Relaxed structures from a DFT study of a single Rh adatom on Rh(111) with Ag in a quarter of its top layer

They can include metastable forms and reference structures, such as a clean host or a free molecule. Learned potentials proposed many of the starting structures, and made any amorphous part.

A clean slab (Ag4Rh60, net moment 2.7 μB), relaxed in r2SCAN+rVV10 with the first 32 atoms held:
64
Lattice="10.7147 0 0 5.3573 9.2792 0 0 0 22.1" pbc="T T F"
Rh 1.339 0.773 2
Rh 4.018 0.773 2
Rh 6.697 0.773 2
Rh 9.375 0.773 2
Rh 2.679 3.093 2
Rh 5.357 3.093 2
Rh 8.036 3.093 2
Rh 10.715 3.093 2
Rh 4.018 5.413 2
Rh 6.697 5.413 2
Rh 9.375 5.413 2
Rh 12.054 5.413 2
Rh 5.357 7.733 2
Rh 8.036 7.733 2
Rh 10.715 7.733 2
Rh 13.393 7.733 2
Rh 2.679 1.546 4.187
Rh 5.357 1.546 4.187
Rh 8.036 1.546 4.187
Rh 10.715 1.546 4.187
Rh 4.018 3.866 4.187
Rh 6.697 3.866 4.187
Rh 9.375 3.866 4.187
Rh 12.054 3.866 4.187
Rh 5.357 6.186 4.187
Rh 8.036 6.186 4.187
Rh 10.715 6.186 4.187
Rh 13.393 6.186 4.187
Rh 6.697 8.506 4.187
Rh 9.375 8.506 4.187
Rh 12.054 8.506 4.187
Rh 14.733 8.506 4.187
Rh 0.003 0.002 6.342
Rh 2.676 0.002 6.342
Rh 5.36 0.002 6.342
Rh 8.033 0.002 6.342
Rh 1.339 2.316 6.342
Rh 4.018 2.32 6.338
Rh 6.697 2.316 6.342
Rh 9.375 2.32 6.338
Rh 2.682 4.641 6.342
Rh 5.354 4.641 6.342
Rh 8.039 4.641 6.342
Rh 10.712 4.641 6.342
Rh 4.018 6.956 6.342
Rh 6.697 6.959 6.338
Rh 9.375 6.956 6.342
Rh 12.054 6.959 6.338
Rh 4.018 0.776 8.493
Rh 9.375 0.776 8.493
Rh 2.681 3.092 8.493
Rh 5.355 3.092 8.493
Rh 8.038 3.092 8.493
Rh 10.712 3.092 8.493
Rh 6.697 5.416 8.493
Rh 12.054 5.416 8.493
Rh 5.36 7.731 8.493
Rh 8.034 7.731 8.493
Rh 10.717 7.731 8.493
Rh 13.391 7.731 8.493
Ag 1.339 0.773 8.869
Ag 6.697 0.773 8.869
Ag 4.018 5.413 8.869
Ag 9.375 5.413 8.869

A clean slab (Ag4Rh60), relaxed in PBEsol with the first 32 atoms held:
64
Lattice="10.692 0 0 5.346 9.2596 0 0 0 22.0534" pbc="T T F"
Rh 1.337 0.772 1.996
Rh 4.01 0.772 1.996
Rh 6.683 0.772 1.996
Rh 9.355 0.772 1.996
Rh 2.673 3.087 1.996
Rh 5.346 3.087 1.996
Rh 8.019 3.087 1.996
Rh 10.692 3.087 1.996
Rh 4.01 5.401 1.996
Rh 6.683 5.402 1.996
Rh 9.355 5.401 1.996
Rh 12.028 5.402 1.996
Rh 5.346 7.716 1.996
Rh 8.019 7.716 1.996
Rh 10.692 7.716 1.996
Rh 13.365 7.716 1.996
Rh 2.673 1.543 4.178
Rh 5.346 1.543 4.178
Rh 8.019 1.543 4.178
Rh 10.692 1.543 4.178
Rh 4.01 3.858 4.178
Rh 6.683 3.858 4.178
Rh 9.355 3.858 4.178
Rh 12.028 3.858 4.178
Rh 5.346 6.173 4.178
Rh 8.019 6.173 4.178
Rh 10.692 6.173 4.178
Rh 13.365 6.173 4.178
Rh 6.683 8.488 4.178
Rh 9.355 8.488 4.178
Rh 12.028 8.488 4.178
Rh 14.702 8.488 4.178
Rh 0.003 0.002 6.324
Rh 2.671 0.002 6.324
Rh 5.349 0.002 6.324
Rh 8.017 0.002 6.324
Rh 1.337 2.312 6.324
Rh 4.01 2.315 6.325
Rh 6.683 2.312 6.324
Rh 9.356 2.315 6.325
Rh 2.675 4.631 6.324
Rh 5.344 4.631 6.324
Rh 8.021 4.631 6.324
Rh 10.69 4.631 6.324
Rh 4.01 6.942 6.324
Rh 6.683 6.945 6.325
Rh 9.355 6.942 6.324
Rh 12.028 6.945 6.325
Rh 4.01 0.775 8.463
Rh 9.355 0.775 8.463
Rh 2.676 3.085 8.463
Rh 5.343 3.085 8.463
Rh 8.022 3.085 8.463
Rh 10.689 3.085 8.463
Rh 6.683 5.405 8.463
Rh 12.028 5.405 8.463
Rh 5.349 7.715 8.463
Rh 8.016 7.715 8.463
Rh 10.695 7.715 8.463
Rh 13.362 7.715 8.463
Ag 1.337 0.772 8.821
Ag 6.683 0.772 8.821
Ag 4.01 5.401 8.821
Ag 9.355 5.401 8.821

A clean slab (Ag4Rh60), relaxed in RPBE with the first 32 atoms held:
64
Lattice="10.9002 0 0 5.4501 9.4399 0 0 0 22.4828" pbc="T T F"
Rh 1.363 0.787 2.035
Rh 4.088 0.787 2.035
Rh 6.813 0.787 2.035
Rh 9.538 0.787 2.035
Rh 2.725 3.147 2.035
Rh 5.45 3.147 2.035
Rh 8.175 3.147 2.035
Rh 10.9 3.147 2.035
Rh 4.088 5.507 2.035
Rh 6.813 5.507 2.035
Rh 9.538 5.507 2.035
Rh 12.263 5.507 2.035
Rh 5.45 7.867 2.035
Rh 8.175 7.867 2.035
Rh 10.9 7.867 2.035
Rh 13.625 7.867 2.035
Rh 2.725 1.573 4.26
Rh 5.45 1.573 4.26
Rh 8.175 1.573 4.26
Rh 10.9 1.573 4.26
Rh 4.088 3.933 4.26
Rh 6.813 3.933 4.26
Rh 9.538 3.933 4.26
Rh 12.263 3.933 4.26
Rh 5.45 6.293 4.26
Rh 8.175 6.293 4.26
Rh 10.9 6.293 4.26
Rh 13.625 6.293 4.26
Rh 6.813 8.653 4.26
Rh 9.538 8.653 4.26
Rh 12.263 8.653 4.26
Rh 14.988 8.653 4.26
Rh 0.005 0.003 6.445
Rh 2.72 0.003 6.445
Rh 5.455 0.003 6.445
Rh 8.17 0.003 6.445
Rh 1.363 2.354 6.445
Rh 4.088 2.36 6.441
Rh 6.813 2.354 6.445
Rh 9.538 2.36 6.441
Rh 2.73 4.723 6.445
Rh 5.445 4.723 6.445
Rh 8.18 4.723 6.445
Rh 10.895 4.723 6.445
Rh 4.088 7.074 6.445
Rh 6.813 7.08 6.441
Rh 9.538 7.074 6.445
Rh 12.263 7.08 6.441
Rh 4.088 0.79 8.62
Rh 9.538 0.79 8.62
Rh 2.728 3.145 8.62
Rh 5.447 3.145 8.62
Rh 8.178 3.145 8.62
Rh 10.897 3.145 8.62
Rh 6.813 5.51 8.62
Rh 12.263 5.51 8.62
Rh 5.453 7.865 8.62
Rh 8.172 7.865 8.62
Rh 10.903 7.865 8.62
Rh 13.622 7.865 8.62
Ag 1.363 0.787 9.088
Ag 6.813 0.787 9.088
Ag 4.088 5.507 9.088
Ag 9.538 5.507 9.088
